Relaxed structures from a DFT study of a C vacancy near the interface of SiO2 on 4H-SiC(11-20)

They can include metastable forms and reference structures, such as a clean host or a free molecule. Learned potentials proposed many of the starting structures, and made any amorphous part.

A periodic cell (C160H8O114Si212), relaxed in HSE06:
494
Lattice="10.6618 10.0772 0 -10.6618 10.0772 0 0.455 0.5969 26.1351" pbc="T T T"
C -2.558 12.19 0.543
C 8.104 12.19 0.543
C -4.246 9.519 0.621
C 6.415 9.519 0.621
Si -7.862 10.227 0.633
Si 2.8 10.227 0.633
C -7.835 12.151 0.596
C 2.827 12.151 0.596
Si 4.572 5.186 0.737
C -6.112 7.074 0.668
C 4.55 7.075 0.668
Si -4.319 7.619 0.676
Si 6.343 7.619 0.676
Si -2.545 10.286 0.731
Si 8.117 10.286 0.731
Si 4.572 15.264 0.737
Si 1.024 2.634 0.779
C 0.935 4.529 0.793
C -4.326 4.594 0.838
Si -0.739 5.351 0.804
C -0.611 7.22 0.753
C -9.584 9.512 0.76
C 1.078 9.512 0.76
Si 1.024 12.711 0.779
Si -4.331 12.802 0.785
Si 6.331 12.802 0.785
C 0.935 14.607 0.793
C -4.326 14.672 0.838
Si -0.739 15.428 0.804
C -0.611 17.297 0.753
Si 1.175 7.668 0.903
Si 1.175 17.746 0.903
Si -1.641 2.727 2.15
Si -1.641 12.804 2.15
Si 0.127 0.169 2.233
C -3.39 7.106 2.232
C 7.272 7.106 2.232
Si -1.614 7.77 2.245
C -6.988 9.614 2.203
C 3.674 9.614 2.203
C -1.647 9.656 2.241
C 9.015 9.656 2.241
Si -5.213 10.223 2.169
Si 0.126 10.246 2.233
Si 5.448 10.223 2.169
Si -6.964 12.742 2.194
Si 3.698 12.742 2.194
Si -1.614 17.847 2.245
C 0.12 2.053 2.27
C 3.685 4.548 2.253
C -1.634 4.618 2.283
Si -3.411 5.223 2.324
Si 1.912 5.159 2.3
Si -6.942 7.71 2.258
Si 3.72 7.71 2.258
C -5.201 12.111 2.268
C 0.12 12.13 2.27
C 5.461 12.111 2.268
C 3.685 14.626 2.253
C -1.634 14.695 2.283
Si 1.912 15.236 2.3
Si -3.411 15.3 2.324
C 1.985 7.029 2.383
C 1.985 17.107 2.383
C -4.305 9.614 3.731
C 6.357 9.614 3.731
C -7.869 12.134 3.746
C 2.793 12.134 3.746
C -2.529 12.163 3.728
C 8.133 12.163 3.728
Si 1.012 2.678 3.801
C -4.313 4.57 3.823
C 1.017 4.559 3.827
Si -0.75 5.211 3.816
Si 4.579 5.197 3.79
C -6.048 7.097 3.781
C -0.744 7.113 3.791
C 4.614 7.097 3.781
Si -4.281 7.73 3.772
Si 1.037 7.718 3.831
Si 6.381 7.73 3.772
C -9.634 9.607 3.77
C 1.028 9.607 3.77
Si -7.861 10.242 3.754
Si 2.801 10.242 3.754
Si -2.535 10.271 3.767
Si 8.127 10.271 3.767
Si -4.311 12.757 3.79
Si 1.012 12.755 3.801
Si 6.351 12.757 3.79
C -4.313 14.647 3.823
C 1.017 14.636 3.827
Si -0.75 15.289 3.816
Si 4.579 15.274 3.79
C -0.744 17.19 3.791
Si 1.037 17.795 3.831
Si 0.133 0.166 5.312
C 0.128 2.057 5.33
Si -1.645 2.692 5.297
C -1.643 4.578 5.337
C 3.688 4.571 5.323
Si -3.418 5.206 5.342
Si 1.915 5.201 5.344
C -3.406 7.103 5.314
C 7.256 7.103 5.314
Si -6.961 7.722 5.312
Si -1.636 7.732 5.321
Si 3.701 7.722 5.312
C -6.973 9.611 5.295
C -1.648 9.623 5.304
C 3.689 9.611 5.295
C 9.014 9.623 5.304
Si -5.198 10.242 5.288
Si 0.133 10.244 5.312
Si 5.464 10.242 5.288
C -5.199 12.135 5.32
C 0.128 12.134 5.33
C 5.463 12.135 5.32
Si -6.977 12.758 5.296
Si -1.645 12.769 5.297
Si 3.685 12.758 5.296
C 3.688 14.649 5.323
C -1.643 14.656 5.337
Si -3.418 15.284 5.342
Si 1.915 15.278 5.344
Si -1.636 17.81 5.321
C 1.925 7.097 5.353
C 1.925 17.174 5.353
C -6.074 7.099 6.843
C 4.588 7.099 6.843
Si -4.301 7.726 6.845
Si 6.361 7.726 6.845
C -4.31 9.615 6.832
C 6.352 9.615 6.832
Si -7.863 10.243 6.837
Si -2.534 10.249 6.842
Si 2.799 10.243 6.837
Si 8.127 10.249 6.842
C -7.867 12.137 6.834
C -2.536 12.142 6.839
C 2.795 12.138 6.834
C 8.126 12.142 6.839
Si 1.018 2.685 6.865
C -4.308 4.574 6.87
C 1.024 4.573 6.874
Si -0.75 5.209 6.865
Si 4.581 5.204 6.857
C -0.745 7.105 6.855
Si 1.031 7.726 6.872
C -9.64 9.615 6.851
C 1.021 9.615 6.851
Si -4.313 12.762 6.857
Si 1.018 12.762 6.865
Si 6.349 12.762 6.857
C -4.308 14.651 6.87
C 1.024 14.65 6.874
Si -0.75 15.286 6.865
Si 4.581 15.282 6.857
C -0.745 17.182 6.855
Si 1.031 17.803 6.872
C 0.126 2.064 8.405
Si -1.649 2.689 8.384
C -1.64 4.577 8.392
C 3.691 4.573 8.39
Si -3.414 5.208 8.397
Si 1.917 5.206 8.405
C -3.409 7.103 8.38
C 1.922 7.102 8.4
C 7.253 7.103 8.38
Si -6.965 7.724 8.375
Si -1.635 7.729 8.387
Si 3.697 7.724 8.375
C -6.976 9.612 8.375
C -1.647 9.618 8.379
C 3.686 9.612 8.375
C 9.015 9.618 8.379
Si -5.201 10.245 8.375
Si 0.129 10.248 8.389
Si 5.46 10.245 8.375
C -5.203 12.139 8.393
C 0.126 12.142 8.405
C 5.458 12.139 8.393
Si -6.98 12.761 8.374
Si -1.649 12.766 8.384
Si 3.681 12.761 8.374
C -1.64 14.655 8.392
C 3.691 14.65 8.39
Si -3.414 15.285 8.397
Si 1.917 15.283 8.405
C 1.922 17.179 8.4
Si -1.635 17.806 8.387
Si 0.129 20.326 8.389
Si 1.013 2.689 9.948
C -4.301 4.576 9.933
C 1.03 4.576 9.942
Si -0.744 5.209 9.921
Si 4.586 5.204 9.924
C -6.068 7.097 9.897
C -0.737 7.104 9.918
C 4.594 7.097 9.897
Si -4.294 7.727 9.912
Si 1.034 7.73 9.93
Si 6.368 7.727 9.912
C -9.648 9.621 9.928
C -4.315 9.617 9.914
C 1.014 9.621 9.928
C 6.347 9.617 9.914
Si -7.871 10.242 9.913
Si -2.539 10.247 9.914
Si 2.791 10.242 9.913
Si 8.123 10.248 9.914
C -7.875 12.135 9.9
C -2.543 12.142 9.921
C 2.787 12.135 9.9
C 8.119 12.142 9.921
Si -4.318 12.764 9.935
Si 1.013 12.766 9.948
Si 6.344 12.764 9.935
C -4.301 14.653 9.933
C 1.03 14.654 9.942
Si -0.744 15.286 9.921
Si 4.586 15.281 9.924
C -0.737 17.181 9.918
Si 1.034 17.807 9.93
C -3.379 7.105 11.438
C 7.283 7.105 11.438
Si -6.956 7.713 11.424
Si 3.706 7.713 11.424
C -6.983 9.603 11.45
C -1.655 9.623 11.447
C 3.679 9.603 11.45
C 9.007 9.623 11.447
Si -5.22 10.252 11.448
Si 5.442 10.252 11.448
Si -6.994 12.757 11.43
Si 3.668 12.757 11.43
C 0.11 2.081 11.508
Si -1.66 2.692 11.458
C -1.627 4.579 11.451
C 3.697 4.562 11.457
Si -3.404 5.208 11.461
Si 1.931 5.21 11.474
C 1.932 7.104 11.456
Si -1.61 7.736 11.454
Si 0.12 10.259 11.469
C -5.218 12.144 11.475
C 5.444 12.144 11.475
C 0.11 12.158 11.508
Si -1.66 12.769 11.458
C 3.697 14.64 11.457
C -1.627 14.657 11.451
Si -3.404 15.285 11.461
Si 1.931 15.287 11.474
C 1.932 17.181 11.456
Si -1.61 17.813 11.454
Si 0.12 20.336 11.469
C -6.009 7.037 12.893
C 4.652 7.037 12.893
Si -4.277 7.741 12.947
Si 6.385 7.741 12.947
C -7.929 12.113 12.906
C 2.733 12.113 12.906
C -4.283 4.571 13.013
C 1.081 4.623 13.044
Si -0.711 5.233 12.962
Si 4.599 5.16 12.999
C -0.705 7.115 12.995
Si 1.076 7.746 13.006
C -4.357 9.631 12.979
C 0.999 9.622 13.001
C 6.305 9.631 12.979
Si -7.897 10.233 12.982
Si -2.578 10.229 12.978
Si 2.765 10.233 12.982
Si 8.083 10.229 12.978
C -2.579 12.126 12.988
C 8.083 12.126 12.988
Si -4.333 12.765 13.03
Si 6.329 12.765 13.03
C -4.283 14.649 13.013
C 1.081 14.7 13.044
Si 4.599 15.237 12.999
Si -0.711 15.31 12.962
C -0.705 17.192 12.995
Si 1.076 17.823 13.006
C 0.999 19.699 13.001
Si 1.016 2.725 13.057
Si 1.016 12.802 13.057
Si -1.685 2.734 14.433
Si -6.801 7.686 14.389
Si 3.861 7.686 14.389
Si -7.093 12.675 14.426
Si 3.569 12.675 14.426
Si -1.685 12.812 14.433
C -1.626 4.614 14.468
Si -3.377 5.305 14.488
C -3.399 7.165 14.494
C 2.079 7.211 14.525
C 7.262 7.165 14.494
Si -1.64 7.704 14.516
C -6.947 9.528 14.478
C 3.714 9.528 14.478
C -1.674 9.56 14.457
C 8.987 9.56 14.457
Si 0.034 10.221 14.501
Si 10.696 10.221 14.501
C -1.626 14.691 14.468
Si -3.377 15.382 14.488
C 2.079 17.288 14.525
Si -1.64 17.781 14.516
C 0.06 2.042 14.585
C 3.725 4.5 14.581
Si 1.994 5.331 14.589
Si -5.218 10.225 14.567
Si 5.444 10.225 14.567
C -5.306 12.122 14.556
C 0.06 12.119 14.585
C 5.356 12.122 14.556
C 3.725 14.577 14.581
Si 1.994 15.408 14.589
H -2.167 9.936 15.36
H 8.494 9.936 15.36
H -7.785 12.164 15.625
H 2.877 12.164 15.625
O -5.901 7.274 15.724
O 4.76 7.274 15.724
O -4.232 5.013 15.848
O 0.961 5.065 15.815
O -0.961 6.927 15.839
O -7.604 9.485 15.784
O -4.462 9.473 15.819
O 0.561 9.468 15.85
O 3.057 9.485 15.784
O 6.2 9.473 15.819
O -4.232 15.09 15.848
O 0.961 15.143 15.815
O -0.961 17.004 15.839
O 0.561 19.545 15.85
Si -0.644 5.32 15.9
O -5.186 12.772 15.851
O 5.476 12.772 15.851
Si -0.644 15.397 15.9
O 0.335 2.441 15.972
Si -4.367 7.829 15.963
Si 6.294 7.829 15.963
Si 1.785 8.415 15.951
O -2.204 12.424 15.956
O 8.457 12.424 15.956
O 0.335 12.518 15.972
Si -5.672 14.358 15.979
Si 4.99 14.358 15.979
Si 1.785 18.492 15.951
Si -0.973 2.817 16.929
Si -0.973 12.895 16.929
O -1.057 4.435 17.204
O -1.057 14.512 17.204
O 1.665 7.629 17.345
O 1.665 17.706 17.345
O 4.362 4.597 17.418
O -3.729 7.505 17.423
O 6.933 7.505 17.423
O 4.362 14.674 17.418
O -0.969 2.088 18.333
O -0.969 12.165 18.333
Si 1.716 7.806 18.946
Si -3.51 8.127 18.915
Si 7.152 8.127 18.915
Si 1.715 17.883 18.946
O -2.07 8.879 18.984
O 8.591 8.879 18.984
Si -6.118 14.361 18.983
Si 4.543 14.361 18.983
O -7.375 8.056 19.235
O 3.286 8.056 19.235
O -4.82 9.05 19.153
O 5.842 9.05 19.153
O 0.608 8.921 19.345
O -6.671 12.899 19.296
O 3.991 12.899 19.296
O 0.608 18.998 19.345
O -4.559 14.409 19.371
O 6.103 14.409 19.371
O -6.943 10.447 19.629
O 3.719 10.447 19.629
O 1.386 6.484 19.828
O 1.386 16.561 19.828
Si -1.342 2.132 19.9
O 3.726 5.333 19.869
Si -6.266 9.032 19.866
Si 4.396 9.032 19.866
Si -1.342 12.209 19.9
O 3.726 15.411 19.869
Si -0.841 9.221 20.002
Si -0.841 19.298 20.002
O -3.472 7.081 20.137
O 7.189 7.081 20.137
O -2.89 12.558 20.132
O 7.772 12.558 20.132
O 1.716 1.998 20.271
Si -7.356 11.832 20.26
Si 3.306 11.832 20.26
O 1.716 12.075 20.271
O -0.985 10.754 20.448
O 9.677 10.754 20.448
Si -3.788 13.785 20.648
Si 6.874 13.785 20.648
O -0.488 3.215 20.732
O -0.488 13.292 20.732
Si 2.457 5.718 20.782
Si 2.457 15.795 20.782
Si 0.993 2.994 21.316
O -2.93 4.879 21.333
Si 0.993 13.071 21.316
O -2.93 14.956 21.333
O 1.745 4.416 21.397
O -0.935 8.435 21.401
O -6.078 8.662 21.425
O 4.584 8.662 21.425
O 1.745 14.493 21.397
O -0.935 18.512 21.401
Si -3.491 6.364 21.585
Si -3.491 16.442 21.585
O -6.929 11.869 21.813
O 3.733 11.869 21.813
O -4.837 13.315 21.759
O 5.825 13.315 21.759
O 3.017 6.62 22.008
O 3.017 16.697 22.008
O -5.007 6.379 22.162
O 5.655 6.379 22.162
Si -6.26 7.377 22.388
Si 4.401 7.377 22.388
O -2.553 7.021 22.723
Si -5.65 12.293 22.682
Si 5.012 12.293 22.682
O -2.554 17.098 22.723
O 1.014 2.326 22.798
Si -1.673 8.367 22.827
O 1.014 12.403 22.798
Si -1.673 18.444 22.827
O -4.752 11.013 23.016
O 5.91 11.013 23.016
O -2.668 9.588 23.155
O 7.994 9.588 23.155
O -6.271 7.885 23.917
O 4.391 7.885 23.917
Si -3.462 10.746 23.95
Si 7.2 10.746 23.95
O -0.533 8.283 23.98
O -2.574 12.103 23.963
O 8.088 12.103 23.963
O -6.123 12.992 24.046
O 4.539 12.992 24.046
O -0.533 18.36 23.98
O -0.618 3.774 24.079
O -0.618 13.851 24.079
Si 0.862 3.14 24.182
Si 0.862 13.218 24.182
O 2.227 4.024 24.366
O 2.228 14.101 24.366
O -3.064 4.556 24.466
O -3.064 14.634 24.466
Si -2.011 3.304 24.778
Si -2.011 13.381 24.778
Si 3.643 3.665 25.14
Si 3.643 13.743 25.14
Si -6.704 8.344 25.391
Si 3.957 8.344 25.391
Si -0.36 8.975 25.422
O -4.177 10.472 25.406
O 6.485 10.472 25.406
Si -0.36 19.052 25.422
Si -2.891 5.787 25.534
O -3.213 7.405 25.487
O 7.449 7.405 25.487
O -6.791 9.98 25.498
O 3.871 9.98 25.498
O -1.513 10.107 25.548
O 9.149 10.107 25.548
Si -2.891 15.864 25.534
O 0.769 2.45 25.647
O 4.321 5.089 25.555
O 0.965 9.949 25.554
O 0.769 12.527 25.647
O 4.321 15.166 25.555
O 0.965 20.027 25.554
O -1.284 5.643 25.708
O 2.471 7.74 25.721
O -1.284 15.72 25.708
O 2.471 17.817 25.722
H -4.647 12.965 25.753
H 6.015 12.965 25.753
H 1.914 5.526 26.058
H 1.914 15.603 26.058

A periodic cell (C159H8O114Si212, charge +2), relaxed in HSE06:
493
Lattice="10.6618 10.0772 0 -10.6618 10.0772 0 0.455 0.5969 26.1351" pbc="T T T"
C -2.557 12.191 0.543
C 8.104 12.191 0.543
C -4.245 9.519 0.619
C 6.416 9.519 0.62
Si -7.862 10.228 0.63
Si 2.8 10.229 0.631
C -7.834 12.151 0.596
C 2.827 12.151 0.597
Si 4.573 5.187 0.733
C -6.111 7.075 0.668
C 4.55 7.075 0.669
Si -4.319 7.62 0.672
Si 6.343 7.62 0.672
Si -2.545 10.287 0.727
Si 8.117 10.287 0.727
Si 4.573 15.264 0.734
Si 1.026 2.634 0.776
C 0.935 4.53 0.795
C -4.325 4.595 0.837
Si -0.738 5.352 0.801
C -0.61 7.22 0.755
C -9.583 9.512 0.759
C 1.079 9.512 0.762
Si 1.025 12.712 0.776
Si -4.33 12.802 0.781
Si 6.332 12.802 0.781
C 0.935 14.607 0.794
C -4.326 14.671 0.837
Si -0.738 15.429 0.801
C -0.611 17.297 0.753
Si 1.175 7.669 0.903
Si 1.175 17.746 0.9
Si -1.641 2.727 2.144
Si -1.641 12.805 2.144
Si 0.126 0.17 2.229
C -3.39 7.107 2.233
C 7.272 7.107 2.233
Si -1.615 7.771 2.24
C -6.988 9.614 2.204
C 3.675 9.615 2.205
C -1.647 9.657 2.242
C 9.015 9.657 2.242
Si -5.213 10.224 2.164
Si 0.126 10.248 2.229
Si 5.449 10.224 2.164
Si -6.963 12.742 2.189
Si 3.699 12.743 2.19
Si -1.614 17.848 2.241
C 0.12 2.054 2.271
C 3.685 4.549 2.253
C -1.634 4.618 2.284
Si -3.411 5.223 2.32
Si 1.913 5.16 2.297
Si -6.942 7.711 2.254
Si 3.72 7.712 2.254
C -5.2 12.111 2.269
C 0.12 12.131 2.271
C 5.462 12.112 2.269
C 3.685 14.627 2.253
C -1.634 14.696 2.283
Si 1.913 15.238 2.297
Si -3.41 15.3 2.319
C 1.986 7.03 2.388
C 1.985 17.108 2.384
C -4.305 9.615 3.732
C 6.357 9.615 3.731
Si -7.861 10.242 3.75
Si 2.801 10.245 3.748
C -7.868 12.135 3.747
C 2.794 12.135 3.747
C -2.528 12.164 3.729
C 8.134 12.165 3.729
Si 1.013 2.677 3.796
C -4.312 4.571 3.824
C 1.017 4.56 3.829
Si -0.75 5.212 3.812
Si 4.58 5.198 3.783
C -6.048 7.098 3.783
C -0.744 7.114 3.794
C 4.614 7.098 3.782
Si -4.282 7.731 3.768
Si 1.036 7.72 3.827
Si 6.382 7.732 3.767
C -9.634 9.608 3.771
C 1.029 9.608 3.773
Si -2.536 10.273 3.762
Si 8.127 10.272 3.762
Si -4.31 12.758 3.785
Si 1.013 12.757 3.796
Si 6.352 12.758 3.785
C -4.312 14.648 3.823
C 1.017 14.637 3.828
Si -0.749 15.29 3.812
Si 4.579 15.276 3.786
C -0.745 17.191 3.792
Si 1.037 17.796 3.828
Si 0.133 0.167 5.307
C 0.127 2.058 5.331
Si -1.645 2.692 5.291
C -1.642 4.58 5.339
C 3.689 4.572 5.323
Si -3.419 5.208 5.338
Si 1.917 5.2 5.337
C -3.406 7.104 5.317
C 7.256 7.104 5.316
Si -6.961 7.723 5.308
Si -1.64 7.735 5.313
Si 3.704 7.725 5.304
C -6.973 9.612 5.297
C -1.647 9.624 5.306
C 3.69 9.612 5.296
C 9.014 9.625 5.305
Si -5.199 10.243 5.282
Si 0.131 10.248 5.303
Si 5.465 10.246 5.281
C -5.199 12.135 5.321
C 0.128 12.135 5.332
C 5.463 12.137 5.321
Si -6.976 12.757 5.289
Si -1.645 12.771 5.291
Si 3.686 12.762 5.29
C -1.642 14.657 5.338
C 3.688 14.65 5.324
Si -3.416 15.285 5.336
Si 1.915 15.28 5.34
Si -1.636 17.811 5.317
C 1.928 7.097 5.36
C 1.924 17.176 5.356
Si 4.585 5.204 6.846
C -6.073 7.1 6.847
C 4.588 7.1 6.845
Si -4.302 7.728 6.84
Si 6.364 7.729 6.838
C -4.31 9.616 6.834
C 6.352 9.617 6.833
Si -7.864 10.242 6.833
Si -2.538 10.253 6.834
Si 2.801 10.25 6.828
Si 8.128 10.251 6.837
C -7.867 12.138 6.835
C -2.535 12.144 6.841
C 2.795 12.14 6.836
C 8.126 12.145 6.84
Si 1.019 2.683 6.857
C -4.307 4.576 6.871
C 1.024 4.575 6.877
Si -0.751 5.207 6.859
C -0.744 7.106 6.86
Si 1.022 7.735 6.854
C -9.642 9.617 6.853
C 1.022 9.616 6.855
Si -4.312 12.763 6.851
Si 1.019 12.766 6.859
Si 6.349 12.765 6.851
C -4.307 14.652 6.87
C 1.023 14.652 6.877
Si -0.75 15.288 6.86
Si 4.579 15.283 6.853
C -0.748 17.184 6.859
Si 1.03 17.804 6.869
C 0.125 2.071 8.407
Si -1.653 2.688 8.381
C -1.639 4.58 8.395
C 3.692 4.573 8.389
Si -3.419 5.207 8.394
Si 1.926 5.198 8.389
C -3.406 7.103 8.386
C 1.934 7.097 8.416
C 7.246 7.103 8.383
Si -6.966 7.724 8.373
Si -1.644 7.737 8.37
Si 3.707 7.737 8.358
C -6.977 9.614 8.377
C -1.647 9.619 8.383
C 3.685 9.615 8.376
C 9.012 9.621 8.382
Si -5.203 10.245 8.371
Si 0.119 10.258 8.371
Si 5.464 10.251 8.367
C -5.203 12.141 8.394
C 0.127 12.142 8.41
C 5.457 12.141 8.393
Si -6.978 12.756 8.366
Si -1.651 12.77 8.381
Si 3.681 12.766 8.369
C -1.64 14.656 8.394
C 3.69 14.652 8.393
Si -3.413 15.284 8.391
Si 1.916 15.286 8.402
C 1.921 17.181 8.402
Si -1.634 17.808 8.386
Si 0.128 20.324 8.386
Si 0.978 7.779 9.829
Si 1.012 2.666 9.947
C -4.303 4.576 9.935
C 1.03 4.595 9.94
Si -0.758 5.201 9.919
Si 4.593 5.195 9.909
C -6.069 7.099 9.9
C -0.729 7.099 9.935
C 4.574 7.09 9.896
Si -4.299 7.73 9.911
Si 6.38 7.734 9.913
C -9.65 9.625 9.93
C -4.317 9.62 9.916
C 1.019 9.623 9.944
C 6.341 9.617 9.916
Si -7.871 10.237 9.911
Si 8.124 10.249 9.913
Si -2.546 10.254 9.911
Si 2.797 10.254 9.901
C -7.875 12.137 9.901
C -2.544 12.145 9.924
C 2.786 12.135 9.903
C 8.116 12.144 9.923
Si -4.318 12.764 9.93
Si 1.012 12.773 9.948
Si 6.34 12.765 9.931
C -4.302 14.655 9.934
C 1.029 14.656 9.944
Si -0.745 15.289 9.92
Si 4.582 15.283 9.923
C -0.74 17.183 9.921
Si 1.033 17.807 9.93
C -3.378 7.106 11.439
C 7.277 7.106 11.441
Si -6.957 7.713 11.426
Si 3.788 7.743 11.424
C -1.657 9.627 11.449
Si -5.222 10.251 11.449
Si 5.453 10.255 11.449
Si -6.993 12.733 11.43
Si 3.665 12.764 11.431
C 0.108 2.084 11.509
Si -1.667 2.688 11.459
C -1.629 4.581 11.451
C 3.706 4.575 11.459
Si 1.936 5.061 11.474
Si -3.413 5.208 11.461
Si -1.626 7.75 11.453
C -6.985 9.607 11.452
C 3.655 9.595 11.454
C 9.004 9.625 11.451
Si 0.104 10.274 11.47
C -5.217 12.15 11.478
C 5.437 12.141 11.477
C 0.109 12.16 11.511
Si -1.663 12.775 11.459
C 3.695 14.642 11.46
C -1.629 14.66 11.453
Si -3.403 15.285 11.462
Si 1.929 15.292 11.475
C 1.93 17.185 11.46
Si -1.607 17.814 11.456
Si 0.119 20.331 11.47
C -6.01 7.039 12.895
C 4.632 7.029 12.897
Si -4.281 7.743 12.948
C -7.928 12.116 12.911
C 2.732 12.116 12.909
C -4.285 4.572 13.012
C 1.081 4.645 13.044
Si 4.605 5.15 13.018
Si -0.725 5.226 12.961
C -0.696 7.111 12.977
Si 6.396 7.748 12.95
C -4.358 9.634 12.981
C 1.001 9.627 12.995
C 6.299 9.632 12.982
Si -7.897 10.228 12.987
Si -2.586 10.235 12.981
Si 2.768 10.249 12.995
Si 8.085 10.231 12.982
C -2.578 12.129 12.991
C 8.081 12.128 12.99
Si -4.332 12.765 13.036
Si 6.326 12.767 13.034
C -4.284 14.651 13.015
C 1.08 14.704 13.046
Si 4.595 15.239 13.003
Si -0.712 15.314 12.966
C -0.708 17.196 12.999
Si 1.076 17.823 13.011
C 0.997 19.703 13.004
Si 1.014 2.702 13.058
Si 1.018 7.794 13.114
Si 1.015 12.813 13.059
Si -1.69 2.736 14.439
Si -6.802 7.687 14.394
Si 3.87 7.701 14.402
Si -7.09 12.668 14.438
Si 3.569 12.682 14.435
Si -1.688 12.818 14.439
C -1.624 4.619 14.467
Si -3.382 5.303 14.489
C -3.396 7.163 14.49
C 2.084 7.208 14.513
C 7.254 7.166 14.496
Si -1.648 7.709 14.531
C -6.949 9.53 14.484
C 3.714 9.534 14.48
C -1.674 9.561 14.457
C 8.984 9.564 14.463
Si 0.021 10.239 14.517
Si 10.697 10.219 14.506
C -1.628 14.695 14.471
Si -3.375 15.382 14.495
C 2.078 17.291 14.529
Si -1.64 17.784 14.522
C 0.058 2.05 14.592
C 3.727 4.499 14.587
Si 2.008 5.322 14.6
Si -5.218 10.223 14.574
Si 5.449 10.234 14.576
C -5.304 12.122 14.561
C 0.062 12.129 14.587
C 5.356 12.126 14.56
C 3.724 14.58 14.585
Si 1.992 15.412 14.596
H -2.171 9.933 15.361
H 8.494 9.94 15.368
H -7.793 12.165 15.633
H 2.875 12.16 15.627
O -5.894 7.273 15.722
O 4.758 7.272 15.723
O -4.231 5.011 15.846
O 0.964 5.065 15.806
O -0.942 6.93 15.827
O -7.603 9.484 15.789
O -4.453 9.471 15.817
O 0.567 9.477 15.848
O 3.067 9.479 15.79
O 6.195 9.471 15.821
O -4.234 15.09 15.85
O 0.956 15.143 15.815
O -0.97 17.005 15.841
Si -0.644 5.318 15.904
O -5.189 12.769 15.856
O 5.472 12.774 15.853
Si -0.647 15.399 15.909
O 0.563 19.547 15.851
O 0.332 2.448 15.97
Si -4.364 7.828 15.975
Si 6.297 7.829 15.978
Si 1.789 8.431 15.976
O -2.202 12.419 15.956
O 8.456 12.429 15.957
O 0.334 12.517 15.971
Si -5.668 14.353 16
Si 4.988 14.362 15.992
Si 1.786 18.491 15.964
Si -0.976 2.816 16.941
Si -0.975 12.891 16.94
O -1.056 4.437 17.202
O -1.063 14.509 17.204
O 1.664 7.611 17.337
O 1.659 17.699 17.348
O 4.353 4.6 17.424
O -3.709 7.498 17.418
O 6.932 7.499 17.427
O 4.36 14.678 17.424
O -0.968 2.085 18.337
O -0.966 12.157 18.335
Si -3.504 8.118 18.922
Si 7.149 8.124 18.928
Si 1.718 7.793 18.952
O -2.067 8.874 18.979
O 8.589 8.872 18.981
Si -6.122 14.358 18.995
Si 4.541 14.358 18.994
Si 1.713 17.881 18.955
O -4.821 9.033 19.136
O 5.837 9.048 19.144
O -7.379 8.063 19.227
O 3.288 8.056 19.21
O 0.605 8.906 19.328
O -6.701 12.907 19.294
O 3.987 12.895 19.289
O 0.601 18.994 19.34
O -4.558 14.389 19.359
O 6.103 14.407 19.369
O 3.71 10.442 19.624
O -6.919 10.453 19.62
O 1.392 6.47 19.826
O 1.386 16.559 19.834
Si -1.344 2.126 19.909
O 3.74 5.346 19.876
Si -6.262 9.029 19.863
Si 4.392 9.03 19.863
Si -1.339 12.202 19.907
O 3.724 15.411 19.873
Si -0.839 9.212 20.003
Si -0.845 19.291 20.006
O -3.465 7.073 20.139
O 7.179 7.077 20.144
O -2.888 12.548 20.13
O 7.77 12.556 20.126
O 1.708 1.97 20.277
Si -7.361 11.824 20.262
Si 3.303 11.828 20.259
O 1.714 12.074 20.269
O -0.975 10.746 20.445
O 9.67 10.747 20.448
Si -3.787 13.775 20.646
Si 6.873 13.782 20.65
O -0.485 3.208 20.734
O -0.487 13.289 20.733
Si 2.461 5.707 20.789
Si 2.456 15.793 20.79
Si 0.995 2.977 21.318
O -2.928 4.873 21.334
Si 0.994 13.068 21.318
O -2.934 14.95 21.328
O 1.758 4.396 21.388
O -0.93 8.426 21.399
O 4.576 8.649 21.418
O -6.072 8.656 21.419
O 1.746 14.49 21.402
O -0.941 18.501 21.4
Si -3.488 6.358 21.59
Si -3.496 16.434 21.592
O -6.933 11.865 21.814
O 3.733 11.865 21.81
O -4.842 13.309 21.751
O 5.822 13.312 21.756
O 3.01 6.614 22.015
O 3.018 16.698 22.011
O -5.004 6.375 22.163
O 5.65 6.371 22.169
Si -6.257 7.375 22.388
Si 4.397 7.37 22.39
O -2.55 7.016 22.726
Si -5.651 12.288 22.68
Si 5.011 12.289 22.681
O -2.557 17.09 22.728
O 1.012 2.317 22.803
Si -1.669 8.362 22.828
O 1.013 12.398 22.799
Si -1.675 18.436 22.829
O -4.751 11.009 23.014
O 5.909 11.009 23.014
O -2.662 9.585 23.154
O 7.994 9.582 23.157
O -6.267 7.888 23.916
O 4.388 7.887 23.916
Si -3.461 10.742 23.946
Si 7.199 10.742 23.947
O -0.529 8.28 23.98
O -2.573 12.1 23.964
O 8.088 12.099 23.964
O -6.12 12.991 24.044
O 4.539 12.988 24.046
O -0.533 18.355 23.98
O -0.617 3.773 24.079
O -0.617 13.851 24.08
Si 0.861 3.137 24.183
Si 0.862 13.214 24.182
O 2.226 4.021 24.369
O 2.226 14.099 24.369
O -3.066 4.554 24.466
O -3.066 14.631 24.466
Si -2.011 3.302 24.773
Si -2.01 13.379 24.774
Si 3.644 3.664 25.135
Si 3.644 13.742 25.136
Si -6.703 8.344 25.388
Si 3.957 8.344 25.389
Si -0.358 8.974 25.42
O -4.175 10.469 25.405
O 6.484 10.471 25.406
Si -0.359 19.051 25.419
Si -2.89 5.786 25.531
O -3.211 7.405 25.488
O 7.449 7.405 25.488
O -6.79 9.98 25.5
O 3.871 9.98 25.5
O 9.151 10.106 25.549
Si -2.891 15.864 25.53
O 4.32 5.088 25.555
O 0.969 9.947 25.556
O -1.509 10.106 25.55
O 0.767 12.525 25.649
O 4.321 15.165 25.556
O 0.967 20.025 25.554
O 0.766 2.449 25.651
O -1.284 5.642 25.708
O 2.473 7.737 25.727
O -1.284 15.719 25.708
O 2.474 17.816 25.723
H -4.649 12.96 25.753
H 6.013 12.961 25.753
H 1.914 5.527 26.059
H 1.914 15.603 26.058
